Relaxed surfaces of PdPtS4 (P21/c)

Miller indices refer to the conventional cell with roughly a = 5.5 Å, b = 5.6 Å, c = 7.9 Å, beta = 90.3°. A slab's termination, or an adsorbate's site, needn't be the most stable one. Unless it was free, the lattice is the bulk crystal's, which may come from another functional.

A (001) slab (4 Pd, 4 Pt and 16 S atoms), relaxed in r2SCAN+rVV10:
24
Lattice="5.4538 0 0 0 5.539 0 0 0 27.1963" pbc="T T F"
S 0.484 0.608 7.138
S 2.052 3.391 7.128
Pd 5.361 2.758 7.797
Pt 2.616 5.53 7.783
S 3.19 2.137 8.389
S 4.763 4.918 8.393
S 0.39 2.165 11.021
S 1.961 4.921 11.019
Pd 5.256 0.007 11.645
Pt 2.531 2.777 11.647
S 3.1 0.633 12.276
S 4.67 3.39 12.275
S 0.291 0.62 14.921
S 1.861 3.403 14.92
Pt 2.43 0.007 15.55
Pd 5.158 2.777 15.552
S 2.999 2.151 16.177
S 4.57 4.934 16.175
S 0.197 2.149 18.803
S 1.77 4.907 18.807
Pt 2.345 2.761 19.413
Pd 5.053 5.527 19.399
S 2.908 0.622 20.068
S 4.477 3.377 20.058
